Crystal record: Cs2ScAlF4Cl4 (I4/mmm)

This crystal was built from RbScF2Cl2 (P4/mmm; itself a constructed crystal) by replacing 50% of the Sc by Al in an ordered pattern, then replacing Rb by Cs.

How was it computed?
VASP relaxed the cell in HSE06, with PBE PAW potentials (F, Al, Cl, Sc_sv, Cs_sv), a 520 eV cutoff, Gaussian smearing of 0.02 eV, 25% exact exchange screened at 0.2 1/Å, and energies, forces and stresses corrected to twice the k-points along each axis by r2SCAN's change. A copy was also relaxed with r2SCAN (VASP) and the machine-learned potential PET-MAD-S 1.6.

Computing times, on virtual CPUs of a shared Intel Xeon server
Method | k-points | One run
HSE06 (VASP) | 3×3×3 | 6.1 min on 16 CPUs
r2SCAN (VASP) | 5×5×5 | 6.1 min on 2 CPUs
LAK (VASP) | 5×5×5 | 18 min on 1 CPU
DSH (VASP) | 3×3×3 | 5.5 min on 16 CPUs
PET-MAD-S 1.6 | n/a | under 1 s on 1 CPU
One run is the wall time to compute the 12-atom cell from scratch, at fixed geometry with those k-points, plus any analysis of its bands, orbitals and charges, which differs between methods. One run of DSH (VASP) leaves out the run for its permittivity. Semilocal runs correct the energies, forces and stresses of HSE06 (VASP) for a coarse k-mesh, and a single run's time leaves them out.

The HSE06 k-mesh is coarse, which can put its gap about 0.05 eV off.

Where are the atoms?
{"space_group": "I4/mmm (No. 139)", "abc_angstrom": [5.534, 5.534, 17.702], "angles": [90, 90, 90], "sites": [["F", "8h", 0.2646, 0.2646, 0], ["Cl", "4e", 0, 0, 0.3684], ["Cl", "4e", 0, 0, 0.1395], ["Al", "2b", 0, 0, 0.5], ["Sc", "2a", 0, 0, 0], ["Cs", "4d", 0, 0.5, 0.25]]}

What does the calculation predict?
Property | Method and value
Band gap (eV) | HSE06 gives 6.07, r2SCAN gives 4.84
Formation energy (eV/atom) | HSE06 gives −2.876, r2SCAN gives −3.025, PET-MAD-S 1.6 gives −3.044
Volume per atom (Å³) | HSE06 gives 22.59, r2SCAN gives 22.44, PET-MAD-S 1.6 gives 22.49
Bulk modulus (GPa) | PET-MAD-S 1.6 gives 49

In HSE06 the gap is indirect; the valence edge is mainly Cl p. The hybrid DSH in the program VASP disagrees on the band gap, giving 8.64 eV.

What is known of its stability?
At 0 K, PET-MAD-S 1.6 finds no imaginary vibration in a supercell of 48 atoms.